Relaxed structures from a DFT study of these cases:
- P in place of one Al atom in the top plane of the Al/Ru-terminated RuAl(110) surface
- P in place of one Al atom 2.1 Å below the Al/Ru-terminated RuAl(110) surface
- P in place of one Al atom 4.2 Å below the Al/Ru-terminated RuAl(110) surface

They can include metastable forms, forms that only their symmetry keeps from distorting, and reference structures, such as a clean host or a free molecule. Many lattices were held, and may come from another functional. Learned potentials proposed many of the starting structures, and made any amorphous part.

A slab (35 Al, 1 P and 36 Ru atoms), relaxed in rev-vdW-DF2 with the first 24 atoms held:
72
Lattice="8.9748 0 0 -2.9916 8.4615 0 0 0 24.1" pbc="T T F"
Ru 4.487 0 5.5
Al 1.994 0.705 5.5
Ru -0.499 1.41 5.5
Al 5.983 2.115 5.5
Ru 3.49 2.821 5.5
Al 0.997 3.526 5.5
Ru -1.496 4.231 5.5
Al 4.986 4.936 5.5
Ru 2.493 5.641 5.5
Al 0 6.346 5.5
Ru -2.493 7.051 5.5
Al 3.989 7.756 5.5
Al 0 0 7.615
Ru 6.482 0.705 7.615
Al 3.989 1.41 7.615
Ru 1.496 2.115 7.615
Al -0.997 2.821 7.615
Ru 5.485 3.526 7.615
Al 2.992 4.231 7.615
Ru 0.499 4.936 7.615
Al -1.994 5.641 7.615
Ru 4.487 6.346 7.615
Al 1.994 7.051 7.615
Ru -0.499 7.756 7.615
Al 1.993 0.708 9.715
Ru 8.475 1.41 9.723
Al 5.982 2.119 9.712
Ru 3.49 2.82 9.716
Al 0.998 3.522 9.712
Ru -1.495 4.231 9.723
Al 4.988 4.932 9.715
Ru 2.493 5.642 9.717
Al -0.001 6.346 9.715
Ru -2.493 7.051 9.722
Al 3.989 7.756 9.715
Ru 1.496 8.46 9.717
Al 8.972 0.001 11.844
Ru 6.475 0.712 11.83
Al 3.987 1.41 11.821
Ru 1.492 2.116 11.844
Al -0.997 2.82 11.848
Ru 5.489 3.524 11.845
Al 2.993 4.23 11.821
Ru 0.505 4.928 11.831
Al -1.992 5.639 11.843
Ru 4.488 6.338 11.833
Al 1.995 7.051 11.825
Ru -0.499 7.763 11.832
Ru 3.49 2.82 13.903
Al -0.038 6.33 13.892
Al 4.027 7.771 13.892
Al 2.001 0.698 13.952
Ru -0.498 1.412 13.954
Al 5.984 2.106 13.96
Al 0.996 3.534 13.96
Ru 7.479 4.227 13.955
Al 4.979 4.942 13.953
Ru 2.48 5.671 13.958
Ru -2.493 7.05 13.956
Ru 1.509 8.43 13.958
P 1.994 7.05 15.869
Ru 6.396 0.609 16.03
Al 3.974 1.496 16.048
Ru 1.475 2.09 16.039
Ru 5.506 3.55 16.039
Al 3.006 4.144 16.048
Ru 0.584 5.031 16.03
Ru 4.351 6.352 16.03
Ru -0.362 7.749 16.03
Al -0.997 2.82 16.068
Al -1.99 5.673 16.057
Al 5.979 8.428 16.057

A slab (35 Al, 1 P and 36 Ru atoms), relaxed in rev-vdW-DF2 with the first 24 atoms held:
72
Lattice="8.9748 0 0 -2.9916 8.4615 0 0 0 24.1" pbc="T T F"
Ru 4.487 0 5.5
Al 1.994 0.705 5.5
Ru -0.499 1.41 5.5
Al 5.983 2.115 5.5
Ru 3.49 2.821 5.5
Al 0.997 3.526 5.5
Ru -1.496 4.231 5.5
Al 4.986 4.936 5.5
Ru 2.493 5.641 5.5
Al 0 6.346 5.5
Ru -2.493 7.051 5.5
Al 3.989 7.756 5.5
Al 0 0 7.615
Ru 6.482 0.705 7.615
Al 3.989 1.41 7.615
Ru 1.496 2.115 7.615
Al -0.997 2.821 7.615
Ru 5.485 3.526 7.615
Al 2.992 4.231 7.615
Ru 0.499 4.936 7.615
Al -1.994 5.641 7.615
Ru 4.487 6.346 7.615
Al 1.994 7.051 7.615
Ru -0.499 7.756 7.615
Ru 4.491 0.01 9.719
Al 1.993 0.704 9.711
Ru 8.467 1.414 9.717
Al 5.987 2.105 9.717
Ru 3.492 2.82 9.724
Al 0.997 3.526 9.713
Ru 7.477 4.231 9.724
Al 4.982 4.945 9.717
Ru 2.502 5.637 9.717
Al 0.001 6.347 9.711
Ru 6.478 7.041 9.719
Al 3.989 7.756 9.721
Al 0.05 0.02 11.776
Al 3.997 1.406 11.843
Ru 1.501 2.12 11.836
Al 7.973 2.81 11.84
Ru 5.485 3.525 11.809
Al 2.996 4.24 11.84
Ru 0.494 4.93 11.836
Al 6.972 5.645 11.843
Al 1.944 7.031 11.776
Ru -0.499 7.756 11.843
Ru 6.5 0.654 11.907
Ru 4.469 6.398 11.907
Al 2.003 0.69 13.94
Ru 8.433 1.338 13.919
Al 5.955 2.201 13.931
Ru 3.467 2.81 13.941
Al 0.997 3.525 13.914
Ru -1.473 4.241 13.941
Al 5.014 4.849 13.931
Ru 2.536 5.712 13.919
Al -0.008 6.36 13.94
Ru 6.401 7.076 13.926
P 3.989 7.756 13.871
Ru 1.577 8.435 13.926
Ru 6.509 0.588 15.878
Ru 4.46 6.462 15.878
Ru 1.516 2.164 16.01
Al 7.951 2.76 16.034
Al 3.018 4.29 16.034
Ru 0.478 4.885 16.01
Ru -0.498 7.756 16.027
Al 0.095 0.063 16.112
Al 4.013 1.392 16.053
Ru 5.484 3.525 16.064
Al 6.956 5.659 16.053
Al 1.899 6.987 16.113

A slab (35 Al, 1 P and 36 Ru atoms), relaxed in rev-vdW-DF2 with the first 24 atoms held:
72
Lattice="8.9748 0 0 -2.9916 8.4615 0 0 0 24.1" pbc="T T F"
Ru 4.487 0 5.5
Al 1.994 0.705 5.5
Ru -0.499 1.41 5.5
Al 5.983 2.115 5.5
Ru 3.49 2.821 5.5
Al 0.997 3.526 5.5
Ru -1.496 4.231 5.5
Al 4.986 4.936 5.5
Ru 2.493 5.641 5.5
Al 0 6.346 5.5
Ru -2.493 7.051 5.5
Al 3.989 7.756 5.5
Al 0 0 7.615
Ru 6.482 0.705 7.615
Al 3.989 1.41 7.615
Ru 1.496 2.115 7.615
Al -0.997 2.821 7.615
Ru 5.485 3.526 7.615
Al 2.992 4.231 7.615
Ru 0.499 4.936 7.615
Al -1.994 5.641 7.615
Ru 4.487 6.346 7.615
Al 1.994 7.051 7.615
Ru -0.499 7.756 7.615
Ru 4.488 0 9.696
Al 1.998 0.719 9.714
Ru 8.471 1.401 9.729
Al 5.975 2.123 9.714
Al 0.949 3.505 9.658
Ru -1.496 4.231 9.732
Al 5.035 4.956 9.658
Al 0.009 6.338 9.714
Ru -2.488 7.061 9.729
Al 3.986 7.742 9.714
Ru 3.472 2.871 9.787
Ru 2.512 5.591 9.787
Al 0 0 11.834
Ru 6.498 0.711 11.817
Al 4.013 1.34 11.82
Ru 1.548 2.198 11.824
Al 7.971 2.831 11.831
Ru 5.39 3.557 11.823
P 2.992 4.231 11.826
Ru 0.593 4.904 11.823
Al -1.987 5.63 11.831
Ru 4.436 6.264 11.823
Al 1.971 7.122 11.819
Ru -0.514 7.75 11.817
Ru 3.471 2.874 13.838
Ru 2.513 5.588 13.838
Ru 4.488 0 13.936
Al 1.996 0.721 13.91
Ru 8.469 1.405 13.919
Al 5.973 2.125 13.908
Ru -1.496 4.231 13.92
Al 0.011 6.337 13.908
Ru -2.484 7.057 13.919
Al 3.988 7.74 13.91
Al 0.949 3.505 13.985
Al 5.034 4.958 13.985
Al 0.001 0 16.032
Ru 6.483 0.705 15.998
Al 3.987 1.42 16.014
Ru 1.513 2.107 16.026
Al -0.99 2.822 16.044
Ru 5.48 3.51 16.02
Al 2.992 4.231 16.018
Ru 0.504 4.952 16.021
Al 6.974 5.64 16.044
Ru 4.471 6.355 16.026
Al 1.998 7.042 16.014
Ru -0.499 7.756 15.998
